Relaxed structures from a DFT study of As on Ge's site at the 90° Shockley partial in Ge (Fd-3m)

They can include metastable forms and reference structures, such as a clean host or a free molecule. Learned potentials proposed many of the starting structures, and made any amorphous part.

The defect in the dipole's cell (AsGe575), relaxed in r2SCAN:
576
Lattice="19.6782 -19.7375 0.0104 21.9969 19.7375 -0.0297 0 0 16.0607" pbc="T T T"
Ge 20.51 -16.853 0.017
Ge 22.791 -16.015 0.014
Ge 15.73 -13.563 0.016
Ge 22.697 -13.558 0.011
Ge 18.054 -12.74 0.017
Ge 24.976 -12.692 0.008
Ge 11.009 -10.294 0.016
Ge 18.019 -10.27 0.012
Ge 24.948 -10.25 0.005
Ge 20.343 -9.452 0.01
Ge 20.373 -6.988 0.01
Ge 27.267 -6.994 -0.003
Ge 15.731 -6.157 0.003
Ge 22.698 -6.164 0.006
Ge 29.574 -6.193 0.019
Ge 8.613 -6.144 0.006
Ge 36.323 -3.808 -0.014
Ge 15.833 -3.687 0.003
Ge 22.803 -3.702 0.006
Ge 29.603 -3.748 0.028
Ge 3.829 -2.878 0.017
Ge 18.205 -2.878 0.003
Ge 25.135 -2.878 -0.003
Ge 18.523 -0.426 0.008
Ge 1.131 0.419 0.032
Ge 20.856 0.419 -0.011
Ge 7.674 2.918 -0.006
Ge 21.152 2.87 -0.002
Ge 35.525 2.875 0.01
Ge 14.358 3.019 0.014
Ge 30.613 3.591 0.045
Ge 23.499 3.702 -0.003
Ge 37.854 3.703 -0.002
Ge 16.661 3.764 0.001
Ge 30.647 6.092 0.014
Ge 16.721 6.2 0.004
Ge 23.61 6.163 -0.005
Ge 32.996 6.936 -0.008
Ge 19.027 7.005 -0.004
Ge 25.951 6.974 -0.002
Ge 25.983 9.444 -0.006
Ge 12.158 9.457 -0.014
Ge 19.048 9.453 -0.001
Ge 14.458 10.252 0.023
Ge 21.351 10.279 -0.009
Ge 28.315 10.262 0.006
Ge 21.317 12.736 -0.011
Ge 28.291 12.74 -0.009
Ge 16.72 13.494 -0.015
Ge 23.621 13.561 -0.014
Ge 23.525 16.022 -0.015
Ge 18.896 16.809 -0.015
Ge 3.497 -0.414 0.08
Ge 7.949 0.451 0.069
Ge 14.43 12.685 0.058
Ge 31.916 -2.991 0.154
Ge 13.926 0.641 0.272
Ge 32.455 -0.642 0.673
Ge 11.605 0.649 1.3
Ge 34.757 -0.627 1.75
Ge 11.043 3.001 1.838
Ge 12.197 -6.081 1.944
Ge 12.234 -3.576 1.871
Ge 24.34 0.407 1.938
Ge 8.718 7.069 1.937
Ge 17.054 -16.847 2.035
Ge 19.35 -16.011 2.028
Ge 19.236 -13.555 2.022
Ge 26.126 -13.525 2
Ge 14.507 -12.79 2.025
Ge 21.539 -12.73 2.017
Ge 14.503 -10.293 2.011
Ge 21.503 -10.274 2.014
Ge 28.378 -10.247 1.983
Ge 16.842 -9.46 2.022
Ge 30.692 -9.493 2.002
Ge 9.838 -9.437 2.025
Ge 23.806 -9.44 2.014
Ge 30.683 -7.073 2.011
Ge 16.875 -6.98 2.022
Ge 23.831 -6.989 2.013
Ge 9.845 -6.927 2.01
Ge 19.22 -6.168 2.019
Ge 26.141 -6.172 2.006
Ge 5.033 -3.689 2.03
Ge 19.327 -3.701 2.021
Ge 26.231 -3.719 2.007
Ge 35.227 -3.023 2.009
Ge 21.676 -2.874 2.011
Ge 28.543 -2.917 2.046
Ge 7.354 -2.827 2.041
Ge 14.678 -2.814 1.989
Ge 28.803 -0.458 1.964
Ge 21.967 -0.42 1.989
Ge 17.493 0.425 2.038
Ge 39.362 0.428 2.006
Ge 4.268 2.888 2.015
Ge 17.72 2.881 2.013
Ge 24.657 2.86 1.991
Ge 34.155 3.522 2.027
Ge 27.05 3.646 1.989
Ge 20.041 3.705 2.008
Ge 6.512 3.771 1.979
Ge 13.272 3.897 1.995
Ge 27.128 6.128 1.994
Ge 34.166 6.055 1.991
Ge 20.147 6.162 2.004
Ge 13.299 6.302 2.009
Ge 29.488 6.924 2.039
Ge 15.609 7.033 2.012
Ge 22.466 6.994 2.002
Ge 29.507 9.429 2.011
Ge 15.611 9.46 2.025
Ge 22.5 9.456 2.001
Ge 17.904 10.276 2.007
Ge 24.821 10.279 2
Ge 17.867 12.72 2.009
Ge 24.797 12.745 1.997
Ge 20.154 13.549 1.999
Ge 27.116 13.58 1.999
Ge 20.057 16.001 1.999
Ge 22.333 16.844 1.99
Ge 22.014 19.305 1.994
Ge 32.972 -6.278 2.105
Ge 15.18 -0.384 2.082
Ge 4.67 0.437 2.086
Ge 31.697 2.757 2.117
Ge 32.953 -3.852 2.166
Ge 7.084 -0.355 2.193
Ge 31.093 0.353 2.43
Ge 11.744 -0.357 3.604
Ge 35.784 0.368 3.842
Ge 11.13 -2.764 3.908
Ge 27.662 0.381 3.941
Ge 9.888 3.854 3.86
Ge 9.873 6.277 3.92
Ge 20.517 -16.85 4.035
Ge 22.795 -16.009 4.033
Ge 15.731 -13.575 4.026
Ge 22.692 -13.559 4.025
Ge 18.052 -12.746 4.028
Ge 24.979 -12.727 4.018
Ge 11.008 -10.305 4.025
Ge 18.023 -10.279 4.024
Ge 24.939 -10.284 4.017
Ge 20.345 -9.458 4.022
Ge 27.231 -9.466 3.999
Ge 13.335 -9.428 4.011
Ge 20.376 -6.997 4.02
Ge 27.232 -7.04 4.011
Ge 13.351 -6.923 3.984
Ge 29.542 -6.309 4.015
Ge 22.695 -6.166 4.019
Ge 8.681 -6.057 4.028
Ge 15.713 -6.129 4.028
Ge 29.567 -3.904 4.029
Ge 36.336 -3.774 4.048
Ge 22.799 -3.709 4.014
Ge 15.789 -3.648 4.034
Ge 8.671 -3.535 4.019
Ge 3.799 -2.886 4.027
Ge 18.183 -2.863 4.031
Ge 25.121 -2.886 4.01
Ge 3.471 -0.423 4.031
Ge 25.348 -0.43 3.984
Ge 38.182 -0.448 3.951
Ge 1.142 0.425 4.009
Ge 20.874 0.416 4.033
Ge 28.161 2.811 4.033
Ge 35.496 2.834 3.994
Ge 14.296 2.909 3.978
Ge 21.165 2.87 4.012
Ge 7.623 3.017 4.013
Ge 16.607 3.712 4.016
Ge 23.514 3.698 4.001
Ge 37.816 3.695 3.999
Ge 16.7 6.165 4.018
Ge 23.622 6.165 4.003
Ge 32.997 6.921 4.014
Ge 19.009 6.983 4.01
Ge 25.966 6.979 4
Ge 12.16 7.071 4.014
Ge 19.037 9.434 4.01
Ge 12.152 9.49 4.022
Ge 26.002 9.459 4.001
Ge 14.465 10.243 4.041
Ge 21.34 10.268 4.01
Ge 28.34 10.295 4.011
Ge 21.308 12.725 4.008
Ge 28.338 12.791 4.001
Ge 16.717 13.52 4.024
Ge 23.609 13.552 4.002
Ge 23.504 16.01 3.999
Ge 18.903 16.84 4.004
Ge 18.502 -0.411 4.085
Ge 14.036 0.448 4.06
Ge 30.644 6.08 4.077
Ge 14.447 12.665 4.078
Ge 31.796 -3.007 4.19
Ge 30.601 3.576 4.156
Ge 8.049 0.628 4.298
Ge 31.234 -0.657 4.731
Ge 10.36 0.639 5.338
Ge 28.912 -0.646 5.754
Ge 10.922 2.981 5.867
Ge 17.023 -16.86 6.039
Ge 19.326 -16.025 6.04
Ge 19.226 -13.565 6.039
Ge 26.123 -13.511 6.04
Ge 14.553 -12.738 6.034
Ge 21.531 -12.74 6.035
Ge 14.528 -10.26 6.016
Ge 21.493 -10.283 6.033
Ge 28.384 -10.259 6.001
Ge 23.796 -9.457 6.024
Ge 30.683 -9.463 6.038
Ge 9.837 -9.445 6.035
Ge 16.861 -9.445 6.029
Ge 16.89 -6.976 6.024
Ge 23.815 -7.01 6.027
Ge 30.677 -7.043 6.047
Ge 9.845 -6.939 6.03
Ge 19.232 -6.166 6.027
Ge 26.121 -6.205 6.02
Ge 12.192 -6.089 6.008
Ge 26.179 -3.769 6.022
Ge 5.016 -3.709 6.024
Ge 19.342 -3.705 6.025
Ge 12.22 -3.587 5.981
Ge 28.482 -3.024 6.01
Ge 21.689 -2.874 6.025
Ge 35.168 -2.925 6.031
Ge 7.318 -2.823 6.016
Ge 34.886 -0.459 5.953
Ge 21.986 -0.423 6.034
Ge 24.32 0.422 6.014
Ge 39.355 0.415 5.951
Ge 4.272 2.899 6.029
Ge 17.706 2.873 6.025
Ge 24.635 2.874 6.019
Ge 13.233 3.742 5.995
Ge 20.037 3.698 6.017
Ge 27.007 3.685 6.02
Ge 34.311 3.667 6.036
Ge 6.522 3.793 6.042
Ge 34.231 6.143 6.018
Ge 13.267 6.187 6.005
Ge 20.144 6.159 6.017
Ge 27.111 6.154 6.019
Ge 8.732 7.046 5.956
Ge 15.574 6.988 6.026
Ge 22.468 6.983 6.013
Ge 15.594 9.428 6.044
Ge 22.5 9.445 6.013
Ge 29.498 9.451 6.026
Ge 17.895 10.246 6.018
Ge 24.821 10.265 6.011
Ge 17.87 12.688 6.016
Ge 24.791 12.732 6.007
Ge 20.149 13.553 6.013
Ge 27.108 13.562 6.007
Ge 20.061 16.01 6.014
Ge 22.34 16.851 6.008
Ge 22.04 19.317 5.984
Ge 32.976 -6.27 6.091
Ge 32.952 -3.849 6.147
Ge 14.632 -2.815 6.067
Ge 6.802 -0.386 6.125
Ge 4.497 0.432 6.065
Ge 17.322 0.429 6.094
Ge 31.989 2.799 6.14
Ge 29.465 6.963 6.052
Ge 14.895 -0.347 6.199
Ge 32.613 0.388 6.44
Ge 10.225 -0.389 7.616
Ge 10.85 -2.801 7.913
Ge 27.945 0.344 7.856
Ge 36.039 0.385 7.926
Ge 9.89 3.841 7.909
Ge 20.509 -16.854 8.047
Ge 22.789 -16.016 8.045
Ge 15.737 -13.561 8.046
Ge 22.697 -13.559 8.042
Ge 18.055 -12.733 8.047
Ge 24.975 -12.692 8.039
Ge 11.009 -10.295 8.046
Ge 18.023 -10.266 8.043
Ge 24.947 -10.251 8.035
Ge 13.345 -9.451 8.026
Ge 20.345 -9.448 8.04
Ge 27.249 -9.434 8.01
Ge 13.377 -6.963 8
Ge 20.374 -6.986 8.04
Ge 27.266 -6.995 8.027
Ge 15.731 -6.157 8.034
Ge 22.699 -6.163 8.037
Ge 29.573 -6.194 8.049
Ge 8.613 -6.145 8.036
Ge 36.324 -3.798 8.011
Ge 8.528 -3.667 8.025
Ge 15.833 -3.687 8.033
Ge 22.804 -3.701 8.037
Ge 3.829 -2.877 8.048
Ge 18.206 -2.878 8.034
Ge 25.136 -2.877 8.028
Ge 18.523 -0.426 8.039
Ge 25.519 -0.433 7.96
Ge 38.34 -0.438 7.988
Ge 20.857 0.419 8.02
Ge 28.208 2.812 7.986
Ge 35.528 2.822 8.038
Ge 7.673 2.918 8.024
Ge 21.152 2.87 8.028
Ge 14.358 3.019 8.044
Ge 23.499 3.702 8.027
Ge 37.828 3.711 8.03
Ge 16.661 3.764 8.031
Ge 30.65 6.089 8.044
Ge 16.721 6.2 8.034
Ge 23.61 6.163 8.026
Ge 9.865 6.262 7.964
Ge 32.997 6.937 8.022
Ge 12.164 7.035 8.007
Ge 19.026 7.006 8.027
Ge 25.952 6.974 8.028
Ge 25.983 9.444 8.024
Ge 12.158 9.456 8.016
Ge 19.047 9.454 8.03
Ge 21.351 10.279 8.021
Ge 28.315 10.262 8.036
Ge 21.317 12.736 8.019
Ge 28.29 12.74 8.021
Ge 16.719 13.505 8.014
Ge 23.62 13.563 8.016
Ge 23.525 16.023 8.016
Ge 18.895 16.834 8.015
Ge 29.607 -3.749 8.058
Ge 3.495 -0.414 8.111
Ge 1.13 0.417 8.063
Ge 7.946 0.45 8.099
Ge 30.618 3.587 8.071
Ge 14.458 10.252 8.053
Ge 14.432 12.683 8.087
Ge 31.917 -2.986 8.186
Ge 13.925 0.641 8.302
Ge 32.478 -0.645 8.715
Ge 11.604 0.649 9.33
Ge 34.79 -0.636 9.756
Ge 12.234 -3.576 9.902
Ge 11.043 3.001 9.868
Ge 26.125 -13.526 10.03
Ge 21.539 -12.73 10.047
Ge 14.504 -10.292 10.041
Ge 21.503 -10.273 10.044
Ge 28.376 -10.249 10.013
Ge 30.69 -9.496 10.032
Ge 23.806 -9.439 10.045
Ge 30.681 -7.078 10.04
Ge 23.832 -6.988 10.043
Ge 9.845 -6.928 10.041
Ge 19.221 -6.167 10.05
Ge 26.142 -6.171 10.036
Ge 12.197 -6.081 9.974
Ge 26.233 -3.718 10.038
Ge 35.219 -3.023 10.038
Ge 21.676 -2.874 10.042
Ge 14.678 -2.814 10.019
Ge 28.804 -0.454 9.994
Ge 21.968 -0.419 10.021
Ge 24.341 0.407 9.969
Ge 39.37 0.423 10.014
Ge 4.267 2.887 10.045
Ge 17.72 2.881 10.043
Ge 24.657 2.86 10.022
Ge 34.169 3.535 10.029
Ge 27.05 3.646 10.018
Ge 20.041 3.705 10.039
Ge 6.511 3.77 10.01
Ge 13.272 3.897 10.025
Ge 27.129 6.128 10.025
Ge 34.164 6.057 10.024
Ge 20.147 6.162 10.034
Ge 13.299 6.302 10.039
Ge 15.609 7.033 10.043
Ge 22.466 6.994 10.033
Ge 8.717 7.067 9.967
Ge 29.508 9.428 10.041
Ge 22.5 9.455 10.031
Ge 17.903 10.28 10.037
Ge 24.821 10.279 10.03
Ge 17.865 12.724 10.036
Ge 24.796 12.746 10.027
Ge 20.153 13.552 10.028
Ge 27.116 13.58 10.03
Ge 20.055 16.002 10.018
Ge 22.331 16.846 10.021
Ge 22.017 19.307 10.032
Ge 17.051 -16.851 10.052
Ge 19.345 -16.012 10.056
Ge 19.237 -13.555 10.05
Ge 14.506 -12.788 10.051
Ge 16.842 -9.459 10.052
Ge 9.839 -9.437 10.056
Ge 16.876 -6.98 10.053
Ge 32.968 -6.286 10.132
Ge 5.033 -3.688 10.061
Ge 19.327 -3.701 10.052
Ge 28.545 -2.914 10.075
Ge 7.354 -2.827 10.071
Ge 15.18 -0.384 10.113
Ge 4.667 0.436 10.118
Ge 17.493 0.425 10.068
Ge 31.711 2.763 10.142
Ge 29.489 6.924 10.066
Ge 15.611 9.46 10.055
Ge 32.955 -3.864 10.19
Ge 7.082 -0.356 10.225
Ge 31.095 0.358 10.444
Ge 11.744 -0.357 11.634
Ge 11.13 -2.764 11.938
Ge 35.776 0.361 11.856
Ge 9.888 3.854 11.89
Ge 24.979 -12.727 12.049
Ge 24.939 -10.284 12.047
Ge 27.232 -9.466 12.029
Ge 13.335 -9.428 12.041
Ge 27.233 -7.039 12.041
Ge 13.351 -6.923 12.015
Ge 29.543 -6.308 12.044
Ge 22.695 -6.166 12.049
Ge 22.799 -3.709 12.045
Ge 8.671 -3.535 12.05
Ge 25.121 -2.885 12.04
Ge 25.35 -0.429 12.016
Ge 38.178 -0.448 11.958
Ge 1.142 0.425 12.043
Ge 27.664 0.381 11.973
Ge 35.496 2.83 12.001
Ge 14.296 2.909 12.008
Ge 21.166 2.87 12.042
Ge 7.623 3.016 12.044
Ge 16.607 3.712 12.046
Ge 23.514 3.698 12.031
Ge 37.815 3.694 12.017
Ge 16.7 6.165 12.048
Ge 23.622 6.165 12.034
Ge 9.873 6.277 11.951
Ge 32.997 6.923 12.041
Ge 19.009 6.983 12.04
Ge 25.966 6.979 12.03
Ge 12.16 7.071 12.044
Ge 19.037 9.435 12.039
Ge 26.002 9.458 12.031
Ge 21.34 10.269 12.04
Ge 28.34 10.294 12.041
Ge 21.308 12.726 12.035
Ge 28.338 12.79 12.031
Ge 23.609 13.552 12.033
Ge 23.504 16.01 12.027
Ge 18.903 16.841 12.025
Ge 20.517 -16.849 12.061
Ge 22.795 -16.009 12.062
Ge 15.73 -13.576 12.051
Ge 22.692 -13.558 12.055
Ge 18.051 -12.746 12.055
Ge 11.008 -10.304 12.059
Ge 18.023 -10.28 12.053
Ge 20.344 -9.459 12.052
Ge 20.376 -6.997 12.051
Ge 8.681 -6.057 12.058
Ge 15.713 -6.129 12.059
Ge 29.569 -3.902 12.058
Ge 36.336 -3.773 12.069
Ge 15.789 -3.648 12.065
Ge 3.799 -2.886 12.059
Ge 18.183 -2.863 12.061
Ge 3.472 -0.423 12.068
Ge 18.502 -0.41 12.115
Ge 14.036 0.448 12.091
Ge 20.874 0.416 12.064
Ge 28.159 2.812 12.062
Ge 30.643 6.083 12.107
Ge 12.152 9.489 12.052
Ge 14.465 10.242 12.071
Ge 14.447 12.663 12.105
Ge 16.716 13.52 12.055
Ge 31.801 -3.008 12.211
Ge 30.598 3.58 12.173
Ge 8.05 0.628 12.328
Ge 31.242 -0.656 12.744
Ge 10.361 0.639 13.368
Ge 28.921 -0.642 13.784
Ge 10.923 2.981 13.898
Ge 14.527 -10.261 14.046
Ge 28.385 -10.258 14.032
Ge 26.122 -6.204 14.05
Ge 12.192 -6.089 14.039
Ge 12.22 -3.587 14.011
Ge 28.485 -3.021 14.038
Ge 7.318 -2.823 14.047
Ge 34.854 -0.471 13.968
Ge 24.319 0.422 14.045
Ge 39.345 0.421 13.955
Ge 24.635 2.874 14.05
Ge 13.233 3.742 14.026
Ge 20.037 3.698 14.047
Ge 27.006 3.686 14.049
Ge 34.303 3.659 14.036
Ge 34.233 6.144 14.049
Ge 13.267 6.187 14.035
Ge 20.144 6.159 14.047
Ge 27.111 6.155 14.049
Ge 8.733 7.047 13.986
Ge 22.468 6.983 14.043
Ge 22.5 9.445 14.043
Ge 17.895 10.244 14.049
Ge 24.821 10.265 14.041
Ge 17.87 12.687 14.044
Ge 24.791 12.732 14.036
Ge 20.149 13.55 14.042
Ge 27.108 13.562 14.037
Ge 20.062 16.009 14.033
Ge 22.341 16.848 14.038
Ge 22.036 19.314 14.02
Ge 17.026 -16.855 14.055
Ge 19.331 -16.024 14.068
Ge 19.226 -13.564 14.067
Ge 26.124 -13.51 14.07
Ge 14.555 -12.74 14.059
Ge 21.531 -12.74 14.065
Ge 21.493 -10.284 14.063
Ge 23.797 -9.457 14.055
Ge 30.684 -9.462 14.068
Ge 9.837 -9.444 14.066
Ge 16.86 -9.446 14.059
Ge 16.89 -6.976 14.055
Ge 23.816 -7.009 14.057
Ge 30.677 -7.041 14.077
Ge 9.845 -6.937 14.061
Ge 32.978 -6.27 14.119
Ge 19.232 -6.167 14.057
Ge 26.181 -3.768 14.052
Ge 5.016 -3.71 14.054
Ge 19.341 -3.705 14.055
Ge 21.688 -2.874 14.055
Ge 35.175 -2.939 14.067
Ge 14.632 -2.814 14.098
Ge 21.985 -0.423 14.064
Ge 4.501 0.433 14.097
Ge 17.321 0.429 14.124
Ge 4.273 2.9 14.059
Ge 17.706 2.873 14.056
Ge 6.523 3.793 14.072
Ge 15.574 6.988 14.057
Ge 29.464 6.964 14.081
Ge 15.593 9.428 14.075
Ge 29.498 9.452 14.056
Ge 32.949 -3.847 14.174
Ge 6.804 -0.386 14.157
Ge 14.895 -0.346 14.23
Ge 31.975 2.813 14.165
Ge 32.593 0.405 14.476
Ge 10.227 -0.389 15.646
Ge 10.85 -2.801 15.944
Ge 27.947 0.344 15.887
Ge 9.89 3.842 15.939
Ge 27.249 -9.433 16.04
Ge 13.377 -6.963 16.031
Ge 38.384 -0.453 16.015
Ge 25.519 -0.434 15.99
As 36.037 0.382 15.955
Ge 28.205 2.812 16.017
Ge 9.865 6.263 15.995
Ge 12.164 7.036 16.038
Ge 13.345 -9.451 16.056
Ge 8.528 -3.667 16.056
